Relaxed structures: F-43m ZnSe(111)B on Pnma SnSe(100)

8 cells of ZnSe(111)B on 6 of SnSe(100), with [10-1] along [010]; the film is strained by +3.0% and +0.0% in the plane and −0.8% along its normal. The learned potential PET-MAD placed the film on the substrate, for up to three pairs of terminations. DFT then relaxed up to 6 Å on each side of the interface, with the rest of the substrate held and the rest of the film rigid, and the same atoms of each slab alone.

The interface (104 Se, 48 Sn and 56 Zn atoms), relaxed in r2SCAN+rVV10:
208
Lattice="8.2244 0 0 0 13.8242 0 0 0 57.6" pbc="T T F"
Sn 3.068 4.126 7.297
Sn 7.18 4.126 7.297
Sn 3.068 8.734 7.297
Sn 7.18 8.734 7.297
Sn 3.068 13.342 7.297
Sn 7.18 13.342 7.297
Se 1.012 2.27 7.602
Se 5.124 2.27 7.602
Se 1.012 6.878 7.602
Se 5.124 6.878 7.602
Se 1.012 11.486 7.602
Se 5.124 11.486 7.602
Se 3.067 4.575 9.999
Se 7.179 4.575 9.999
Se 3.067 9.184 9.999
Se 7.179 9.184 9.999
Se 3.067 13.792 9.999
Se 7.179 13.792 9.999
Sn 1.01 1.81 10.301
Sn 5.122 1.81 10.301
Sn 1.01 6.418 10.301
Sn 5.122 6.418 10.301
Sn 1.01 11.026 10.301
Sn 5.122 11.026 10.301
Sn 3.084 2.869 13.061
Sn 7.196 2.869 13.061
Sn 3.084 7.477 13.061
Sn 7.196 7.477 13.061
Sn 3.084 12.085 13.061
Sn 7.196 12.085 13.061
Se 1.028 0.089 13.396
Se 5.14 0.089 13.396
Se 1.028 4.697 13.396
Se 5.14 4.697 13.396
Se 1.028 9.305 13.396
Se 5.14 9.305 13.396
Se 3.084 2.393 15.786
Se 7.196 2.393 15.786
Se 3.084 7.001 15.786
Se 7.196 7.001 15.786
Se 3.084 11.609 15.786
Se 7.196 11.609 15.786
Sn 1.028 0.565 16.121
Sn 5.14 0.565 16.121
Sn 1.028 5.173 16.121
Sn 5.14 5.173 16.121
Sn 1.028 9.781 16.121
Sn 5.14 9.781 16.121
Sn 3.084 4.043 18.804
Sn 7.196 4.043 18.804
Sn 3.084 8.651 18.804
Sn 7.196 8.651 18.804
Sn 3.084 13.259 18.804
Sn 7.196 13.259 18.804
Se 1.028 2.216 19.139
Se 5.14 2.216 19.139
Se 1.028 6.824 19.139
Se 5.14 6.824 19.139
Se 1.028 11.432 19.139
Se 5.14 11.432 19.139
Se 3.084 4.519 21.529
Se 7.196 4.519 21.529
Se 3.084 9.128 21.529
Se 7.196 9.128 21.529
Se 3.084 13.736 21.529
Se 7.196 13.736 21.529
Sn 1.028 1.739 21.864
Sn 5.14 1.739 21.864
Sn 1.028 6.347 21.864
Sn 5.14 6.347 21.864
Sn 1.028 10.955 21.864
Sn 5.14 10.955 21.864
Sn 3.044 2.996 24.396
Sn 7.23 2.969 24.428
Sn 3.136 7.594 24.59
Sn 7.181 12.1 24.556
Se 5.145 4.741 24.709
Sn 3.219 11.97 24.682
Se 1.079 0.051 24.824
Se 1.019 4.78 24.817
Sn 7.059 7.516 24.785
Se 5.158 0.07 24.974
Se 0.995 9.308 25.061
Se 5.122 9.416 25.117
Se 3.087 2.509 27.208
Se 7.194 2.497 27.22
Sn 1.082 0.818 27.343
Se 3.04 6.81 27.281
Se 7.369 11.643 27.443
Sn 5.149 4.796 27.541
Se 6.938 6.919 27.519
Se 3.094 11.78 27.451
Sn 5.093 0.595 27.756
Sn 1.182 9.6 27.774
Sn 0.949 4.928 27.854
Sn 5.198 10.363 28.241
Zn 4.772 7.813 28.695
Zn 0.316 13.006 29.234
Se 3.502 1.027 30.611
Se 1.478 4.501 30.738
Se 5.634 4.487 30.665
Se 7.656 7.974 30.725
Se 7.611 0.944 30.751
Se 5.491 11.381 30.813
Se 1.402 11.457 30.801
Se 3.661 7.92 30.872
Zn 1.492 2.14 31.509
Zn 5.46 2.187 31.514
Zn 3.592 5.514 31.563
Zn 7.641 5.652 31.566
Zn 1.43 9.005 31.554
Zn 3.46 12.642 31.582
Zn 5.712 9.056 31.711
Zn 7.534 12.509 31.745
Se 1.481 2.124 33.986
Se 5.6 2.124 33.98
Se 3.544 5.583 34.022
Se 7.652 5.591 34.026
Se 1.503 9.055 34.002
Se 3.537 12.5 34.023
Se 5.607 9.054 34.111
Se 7.638 12.49 34.117
Zn 3.542 3.254 34.808
Zn 7.654 3.254 34.808
Zn 1.486 6.71 34.808
Zn 5.598 6.71 34.808
Zn 3.542 10.166 34.808
Zn 7.654 10.166 34.808
Zn 1.486 13.622 34.808
Zn 5.598 13.622 34.808
Se 3.542 3.274 37.256
Se 7.654 3.274 37.256
Se 1.486 6.73 37.256
Se 5.598 6.73 37.256
Se 3.542 10.186 37.256
Se 7.654 10.186 37.256
Se 1.486 13.642 37.256
Se 5.598 13.642 37.256
Zn 3.542 0.95 38.04
Zn 7.654 0.95 38.04
Zn 1.486 4.406 38.04
Zn 5.598 4.406 38.04
Zn 3.542 7.862 38.04
Zn 7.654 7.862 38.04
Zn 1.486 11.318 38.04
Zn 5.598 11.318 38.04
Se 3.542 0.97 40.488
Se 7.654 0.97 40.488
Se 1.486 4.426 40.488
Se 5.598 4.426 40.488
Se 3.542 7.882 40.488
Se 7.654 7.882 40.488
Se 1.486 11.338 40.488
Se 5.598 11.338 40.488
Zn 1.486 2.102 41.273
Zn 5.598 2.102 41.273
Zn 3.542 5.558 41.273
Zn 7.654 5.558 41.273
Zn 1.486 9.014 41.273
Zn 5.598 9.014 41.273
Zn 3.542 12.47 41.273
Zn 7.654 12.47 41.273
Se 1.486 2.122 43.72
Se 5.598 2.122 43.72
Se 3.542 5.578 43.72
Se 7.654 5.578 43.72
Se 1.486 9.034 43.72
Se 5.598 9.034 43.72
Se 3.542 12.491 43.72
Se 7.654 12.491 43.72
Zn 3.542 3.254 44.505
Zn 7.654 3.254 44.505
Zn 1.486 6.71 44.505
Zn 5.598 6.71 44.505
Zn 3.542 10.166 44.505
Zn 7.654 10.166 44.505
Zn 1.486 13.622 44.505
Zn 5.598 13.622 44.505
Se 3.539 3.233 46.949
Se 7.649 3.233 46.948
Se 3.537 10.145 46.948
Se 7.651 10.146 46.949
Se 1.482 6.697 46.95
Se 5.594 6.689 46.959
Se 1.482 13.602 46.959
Se 5.594 13.609 46.95
Zn 1.482 4.365 47.695
Zn 5.595 11.277 47.695
Zn 3.547 0.913 47.775
Zn 7.643 0.913 47.778
Zn 5.595 4.352 47.77
Zn 3.531 7.825 47.778
Zn 7.659 7.826 47.775
Zn 1.483 11.264 47.77
Se 3.663 0.973 50.227
Se 7.512 0.975 50.23
Se 5.588 4.148 50.217
Se 1.477 4.344 50.185
Se 3.399 7.887 50.23
Se 7.775 7.886 50.227
Se 1.476 11.06 50.217
Se 5.589 11.256 50.185
Zn 1.475 1.856 50.287
Zn 3.682 5.546 50.288
Zn 7.496 5.545 50.285
Zn 5.587 8.768 50.287
Zn 3.384 12.457 50.285
Zn 7.794 12.458 50.288

The strained slab of F-43m ZnSe(111)B alone (56 Se and 56 Zn atoms), relaxed in r2SCAN+rVV10:
112
Lattice="8.2244 0 0 0 13.8242 0 0 0 33.6" pbc="T T F"
Zn 1.485 6.769 6.678
Zn 1.487 13.682 6.675
Se 5.599 4.511 7.172
Se 5.599 11.424 7.173
Se 3.499 1.006 7.301
Se 7.698 1.004 7.302
Se 1.487 4.49 7.329
Se 3.498 7.917 7.3
Se 7.697 7.918 7.301
Se 1.487 11.403 7.329
Zn 5.601 2.355 8.149
Zn 3.662 5.531 8.217
Zn 7.536 5.532 8.218
Zn 5.594 9.267 8.15
Zn 3.662 12.445 8.218
Zn 7.537 12.443 8.219
Zn 1.486 2.136 8.266
Zn 1.485 9.049 8.265
Se 5.597 2.116 10.584
Se 5.597 9.028 10.584
Se 1.485 2.142 10.674
Se 3.545 5.583 10.657
Se 7.649 5.583 10.657
Se 1.485 9.054 10.673
Se 3.545 12.495 10.657
Se 7.649 12.495 10.657
Zn 3.541 3.251 11.415
Zn 7.653 3.251 11.415
Zn 1.485 6.707 11.415
Zn 5.597 6.707 11.415
Zn 3.541 10.163 11.415
Zn 7.653 10.163 11.415
Zn 1.485 13.619 11.415
Zn 5.597 13.619 11.415
Se 3.541 3.271 13.863
Se 7.653 3.271 13.863
Se 1.485 6.727 13.863
Se 5.597 6.727 13.863
Se 3.541 10.184 13.863
Se 7.653 10.184 13.863
Se 1.485 13.639 13.863
Se 5.597 13.639 13.863
Zn 3.541 0.947 14.648
Zn 7.653 0.947 14.648
Zn 1.485 4.403 14.648
Zn 5.597 4.403 14.648
Zn 3.541 7.859 14.648
Zn 7.653 7.859 14.648
Zn 1.485 11.315 14.648
Zn 5.597 11.315 14.648
Se 3.541 0.967 17.095
Se 7.653 0.967 17.095
Se 1.485 4.423 17.095
Se 5.597 4.423 17.095
Se 3.541 7.88 17.095
Se 7.653 7.88 17.095
Se 1.485 11.335 17.095
Se 5.597 11.335 17.095
Zn 1.485 2.099 17.88
Zn 5.597 2.099 17.88
Zn 3.541 5.555 17.88
Zn 7.653 5.555 17.88
Zn 1.485 9.011 17.88
Zn 5.597 9.011 17.88
Zn 3.541 12.467 17.88
Zn 7.653 12.467 17.88
Se 1.485 2.119 20.327
Se 5.597 2.119 20.327
Se 3.541 5.575 20.327
Se 7.653 5.575 20.327
Se 1.485 9.031 20.327
Se 5.597 9.031 20.327
Se 3.541 12.487 20.327
Se 7.653 12.487 20.327
Zn 3.541 3.251 21.112
Zn 7.653 3.251 21.112
Zn 1.485 6.707 21.112
Zn 5.597 6.707 21.112
Zn 3.541 10.163 21.112
Zn 7.653 10.163 21.112
Zn 1.485 13.619 21.112
Zn 5.597 13.619 21.112
Se 3.538 3.23 23.556
Se 7.648 3.23 23.556
Se 1.481 6.694 23.558
Se 5.593 6.686 23.566
Se 3.536 10.142 23.556
Se 7.65 10.143 23.556
Se 1.481 13.599 23.566
Se 5.593 13.606 23.558
Zn 1.481 4.362 24.302
Zn 5.594 11.274 24.302
Zn 3.546 0.91 24.382
Zn 7.642 0.91 24.385
Zn 5.594 4.349 24.377
Zn 3.53 7.822 24.385
Zn 7.658 7.823 24.382
Zn 1.482 11.261 24.377
Se 3.662 0.97 26.834
Se 7.511 0.972 26.838
Se 5.587 4.145 26.825
Se 1.476 4.341 26.793
Se 3.398 7.884 26.838
Se 7.774 7.882 26.834
Se 1.475 11.057 26.825
Se 5.588 11.253 26.793
Zn 1.474 1.853 26.894
Zn 3.681 5.543 26.896
Zn 7.495 5.542 26.893
Zn 5.586 8.765 26.894
Zn 3.383 12.454 26.893
Zn 7.793 12.455 26.896

The interface (104 Se, 48 Sn and 56 Zn atoms), relaxed in r2SCAN+rVV10:
208
Lattice="8.2244 0 0 0 13.8242 0 0 0 60.48" pbc="T T F"
Sn 3.068 4.126 7.458
Sn 7.18 4.126 7.458
Sn 3.068 8.734 7.458
Sn 7.18 8.734 7.458
Sn 3.068 13.342 7.458
Sn 7.18 13.342 7.458
Se 1.012 2.27 7.763
Se 5.124 2.27 7.763
Se 1.012 6.878 7.763
Se 5.124 6.878 7.763
Se 1.012 11.486 7.763
Se 5.124 11.486 7.763
Se 3.067 4.575 10.16
Se 7.179 4.575 10.16
Se 3.067 9.184 10.16
Se 7.179 9.184 10.16
Se 3.067 13.792 10.16
Se 7.179 13.792 10.16
Sn 1.01 1.81 10.462
Sn 5.122 1.81 10.462
Sn 1.01 6.418 10.462
Sn 5.122 6.418 10.462
Sn 1.01 11.026 10.462
Sn 5.122 11.026 10.462
Sn 3.084 2.869 13.222
Sn 7.196 2.869 13.222
Sn 3.084 7.477 13.222
Sn 7.196 7.477 13.222
Sn 3.084 12.085 13.222
Sn 7.196 12.085 13.222
Se 1.028 0.089 13.557
Se 5.14 0.089 13.557
Se 1.028 4.697 13.557
Se 5.14 4.697 13.557
Se 1.028 9.305 13.557
Se 5.14 9.305 13.557
Se 3.084 2.393 15.947
Se 7.196 2.393 15.947
Se 3.084 7.001 15.947
Se 7.196 7.001 15.947
Se 3.084 11.609 15.947
Se 7.196 11.609 15.947
Sn 1.028 0.565 16.282
Sn 5.14 0.565 16.282
Sn 1.028 5.173 16.282
Sn 5.14 5.173 16.282
Sn 1.028 9.781 16.282
Sn 5.14 9.781 16.282
Sn 3.084 4.043 18.965
Sn 7.196 4.043 18.965
Sn 3.084 8.651 18.965
Sn 7.196 8.651 18.965
Sn 3.084 13.259 18.965
Sn 7.196 13.259 18.965
Se 1.028 2.216 19.3
Se 5.14 2.216 19.3
Se 1.028 6.824 19.3
Se 5.14 6.824 19.3
Se 1.028 11.432 19.3
Se 5.14 11.432 19.3
Se 3.084 4.519 21.69
Se 7.196 4.519 21.69
Se 3.084 9.128 21.69
Se 7.196 9.128 21.69
Se 3.084 13.736 21.69
Se 7.196 13.736 21.69
Sn 1.028 1.739 22.025
Sn 5.14 1.739 22.025
Sn 1.028 6.347 22.025
Sn 5.14 6.347 22.025
Sn 1.028 10.955 22.025
Sn 5.14 10.955 22.025
Sn 3.089 12.054 24.735
Sn 7.201 12.059 24.65
Sn 3.09 2.835 24.832
Sn 7.202 2.829 24.843
Sn 3.089 7.401 24.807
Sn 7.201 7.421 24.79
Se 1.035 0.087 24.936
Se 5.143 0.087 24.936
Se 1.031 4.686 25.142
Se 5.148 4.686 25.143
Se 1.042 9.266 25.073
Se 5.136 9.266 25.072
Se 7.203 11.636 27.355
Se 3.091 2.342 27.522
Se 7.203 2.334 27.539
Se 3.09 6.991 27.531
Se 7.202 7.028 27.507
Se 3.091 11.618 27.483
Sn 1.033 0.444 27.654
Sn 5.15 0.444 27.654
Sn 1.012 9.774 27.735
Sn 5.17 9.773 27.734
Sn 1.023 5.157 27.823
Sn 5.157 5.158 27.825
Se 3.081 4.073 30.979
Se 0.985 7.589 30.976
Se 5.177 7.589 30.976
Se 7.193 10.969 30.994
Se 1.058 0.719 31.065
Se 5.099 0.718 31.065
Zn 7.194 8.681 31.939
Zn 7.191 1.311 32.032
Zn 3.079 1.836 31.987
Zn 1.496 5.511 32.004
Zn 4.666 5.511 32.005
Zn 3.081 8.176 31.958
Zn 0.542 12.422 32.013
Zn 5.617 12.422 32.012
Se 3.079 1.792 34.426
Se 7.191 1.814 34.406
Se 1.009 5.235 34.374
Se 5.15 5.235 34.375
Se 3.08 8.715 34.351
Se 7.192 8.694 34.394
Se 1.038 12.14 34.378
Se 5.121 12.14 34.377
Zn 1.046 2.91 35.169
Zn 5.113 2.91 35.169
Zn 3.08 6.376 35.175
Zn 7.192 6.39 35.161
Zn 1.006 9.802 35.157
Zn 5.154 9.802 35.158
Zn 3.08 13.299 35.161
Zn 7.191 13.28 35.18
Se 1.023 2.894 37.612
Se 5.135 2.894 37.612
Se 3.079 6.35 37.612
Se 7.191 6.35 37.612
Se 1.023 9.806 37.612
Se 5.135 9.806 37.612
Se 3.079 13.262 37.612
Se 7.191 13.262 37.612
Zn 1.023 0.569 38.397
Zn 5.135 0.569 38.397
Zn 3.079 4.025 38.397
Zn 7.191 4.025 38.397
Zn 1.023 7.481 38.397
Zn 5.135 7.481 38.397
Zn 3.079 10.937 38.397
Zn 7.191 10.937 38.397
Se 1.023 0.59 40.844
Se 5.135 0.59 40.844
Se 3.079 4.046 40.844
Se 7.191 4.046 40.844
Se 1.023 7.502 40.844
Se 5.135 7.502 40.844
Se 3.079 10.958 40.844
Se 7.191 10.958 40.844
Zn 3.079 1.721 41.629
Zn 7.191 1.721 41.629
Zn 1.023 5.177 41.629
Zn 5.135 5.177 41.629
Zn 3.079 8.633 41.629
Zn 7.191 8.633 41.629
Zn 1.023 12.089 41.629
Zn 5.135 12.089 41.629
Se 3.079 1.742 44.076
Se 7.191 1.742 44.076
Se 1.023 5.198 44.076
Se 5.135 5.198 44.076
Se 3.079 8.654 44.076
Se 7.191 8.654 44.076
Se 1.023 12.11 44.076
Se 5.135 12.11 44.076
Zn 1.023 2.873 44.861
Zn 5.135 2.873 44.861
Zn 3.079 6.329 44.861
Zn 7.191 6.329 44.861
Zn 1.023 9.785 44.861
Zn 5.135 9.785 44.861
Zn 3.079 13.241 44.861
Zn 7.191 13.241 44.861
Se 1.023 2.894 47.309
Se 5.135 2.894 47.309
Se 3.079 6.35 47.309
Se 7.191 6.35 47.309
Se 1.023 9.806 47.309
Se 5.135 9.806 47.309
Se 3.079 13.262 47.309
Se 7.191 13.262 47.309
Zn 5.136 0.554 47.991
Zn 3.074 4.025 47.997
Zn 7.198 4.024 47.995
Zn 1.024 7.466 47.991
Zn 3.086 10.937 47.995
Zn 7.186 10.937 47.997
Zn 1.023 0.575 48.372
Zn 5.135 7.487 48.372
Se 5.132 0.523 50.416
Se 3.067 4.026 50.418
Se 7.199 4.025 50.416
Se 1.02 7.436 50.416
Se 3.086 10.937 50.416
Se 7.179 10.938 50.418
Zn 1.02 5.115 50.625
Zn 5.132 12.027 50.625
Se 1.019 0.558 50.983
Se 5.131 7.47 50.983
Zn 3.35 1.84 51.515
Zn 6.919 1.838 51.516
Zn 5.135 4.907 51.521
Zn 2.807 8.75 51.516
Zn 7.462 8.752 51.515
Zn 1.023 11.819 51.521
Se 5.136 2.87 53.028
Se 1.024 9.782 53.028

The strained slab of F-43m ZnSe(111)B alone (56 Se and 56 Zn atoms), relaxed in r2SCAN+rVV10:
112
Lattice="8.2244 0 0 0 13.8242 0 0 0 35.84" pbc="T T F"
Se 1.056 0.714 6.92
Se 5.101 0.714 6.92
Se 3.079 4.085 6.901
Se 0.99 7.627 6.92
Se 5.168 7.627 6.92
Se 7.191 10.997 6.9
Zn 7.191 1.299 7.912
Zn 3.079 1.813 7.87
Zn 1.504 5.537 7.923
Zn 4.654 5.537 7.923
Zn 3.079 8.212 7.912
Zn 7.191 8.725 7.87
Zn 0.541 12.448 7.923
Zn 5.616 12.448 7.923
Se 3.077 1.796 10.32
Se 7.189 1.817 10.296
Se 1.006 5.242 10.289
Se 5.146 5.242 10.29
Se 3.076 8.73 10.296
Se 7.189 8.708 10.32
Se 1.034 12.154 10.29
Se 5.118 12.154 10.289
Zn 1.042 2.909 11.076
Zn 5.111 2.91 11.076
Zn 3.076 6.381 11.092
Zn 7.188 6.399 11.075
Zn 0.999 9.822 11.076
Zn 5.154 9.822 11.076
Zn 3.076 13.311 11.075
Zn 7.188 13.292 11.092
Se 1.017 2.899 13.526
Se 5.129 2.899 13.526
Se 3.073 6.355 13.526
Se 7.185 6.355 13.526
Se 1.017 9.811 13.526
Se 5.129 9.811 13.526
Se 3.073 13.268 13.526
Se 7.185 13.268 13.526
Zn 1.017 0.575 14.311
Zn 5.129 0.575 14.311
Zn 3.073 4.031 14.311
Zn 7.185 4.031 14.311
Zn 1.017 7.487 14.311
Zn 5.129 7.487 14.311
Zn 3.073 10.943 14.311
Zn 7.185 10.943 14.311
Se 1.017 0.595 16.758
Se 5.129 0.595 16.758
Se 3.073 4.051 16.758
Se 7.185 4.051 16.758
Se 1.017 7.507 16.758
Se 5.129 7.507 16.758
Se 3.073 10.963 16.758
Se 7.185 10.963 16.758
Zn 3.073 1.727 17.543
Zn 7.185 1.727 17.543
Zn 1.017 5.183 17.543
Zn 5.129 5.183 17.543
Zn 3.073 8.639 17.543
Zn 7.185 8.639 17.543
Zn 1.017 12.095 17.543
Zn 5.129 12.095 17.543
Se 3.073 1.747 19.991
Se 7.185 1.747 19.991
Se 1.017 5.203 19.991
Se 5.129 5.203 19.991
Se 3.073 8.659 19.991
Se 7.185 8.659 19.991
Se 1.017 12.116 19.991
Se 5.129 12.116 19.991
Zn 1.017 2.879 20.775
Zn 5.129 2.879 20.775
Zn 3.073 6.335 20.775
Zn 7.185 6.335 20.775
Zn 1.017 9.791 20.775
Zn 5.129 9.791 20.775
Zn 3.073 13.247 20.775
Zn 7.185 13.247 20.775
Se 1.017 2.899 23.223
Se 5.129 2.899 23.223
Se 3.073 6.355 23.223
Se 7.185 6.355 23.223
Se 1.017 9.811 23.223
Se 5.129 9.811 23.223
Se 3.073 13.268 23.223
Se 7.185 13.268 23.223
Zn 5.13 0.56 23.905
Zn 3.068 4.031 23.911
Zn 7.192 4.03 23.909
Zn 1.018 7.472 23.905
Zn 3.08 10.942 23.909
Zn 7.18 10.943 23.911
Zn 1.017 0.581 24.286
Zn 5.129 7.493 24.286
Se 5.126 0.529 26.33
Se 3.061 4.032 26.332
Se 7.193 4.03 26.331
Se 1.014 7.441 26.33
Se 3.08 10.942 26.331
Se 7.173 10.944 26.332
Zn 1.014 5.12 26.539
Zn 5.126 12.032 26.539
Se 1.013 0.563 26.898
Se 5.125 7.475 26.898
Zn 3.344 1.846 27.429
Zn 6.913 1.843 27.43
Zn 5.129 4.912 27.435
Zn 2.801 8.755 27.43
Zn 7.456 8.758 27.429
Zn 1.017 11.824 27.435
Se 5.13 2.876 28.942
Se 1.018 9.788 28.942
